Relaxed crystal structures

Ta3Nb2 (I4/mmm), relaxed in r2SCAN:
{"group": "I4/mmm", "cell": {"a": 3.304, "c": 16.508}, "sites": [["Ta", "2a", 0, 0, 0], ["Ta", "4e", 0, 0, 0.1995], ["Nb", "4e", 0, 0, 0.4]]}

Ta3Nb7 (C2/m), relaxed in r2SCAN:
{"group": "C2/m", "cell": {"a": 13.609, "b": 4.672, "c": 5.731, "beta": 98.17}, "sites": [["Ta", "2a", 0, 0, 0], ["Ta", "4i", 0.1992, 0, 0.3955], ["Nb", "2c", 0, 0, 0.5], ["Nb", "4i", 0.2008, 0, 0.8951], ["Nb", "4i", 0.4001, 0, 0.2993], ["Nb", "4i", 0.3996, 0, 0.7988]]}

Ta5V (Cmmm), relaxed in r2SCAN:
{"group": "Cmmm", "cell": {"a": 4.633, "b": 13.809, "c": 3.28}, "sites": [["Ta", "2a", 0, 0, 0], ["Ta", "4i", 0, 0.3376, 0], ["Ta", "4j", 0, 0.1657, 0.5], ["V", "2c", 0.5, 0, 0.5]]}

Ta5V (Cmmm), relaxed in PBEsol:
{"group": "Cmmm", "cell": {"a": 4.585, "b": 13.662, "c": 3.248}, "sites": [["Ta", "2a", 0, 0, 0], ["Ta", "4i", 0, 0.3401, 0], ["Ta", "4j", 0, 0.1668, 0.5], ["V", "2c", 0.5, 0, 0.5]]}
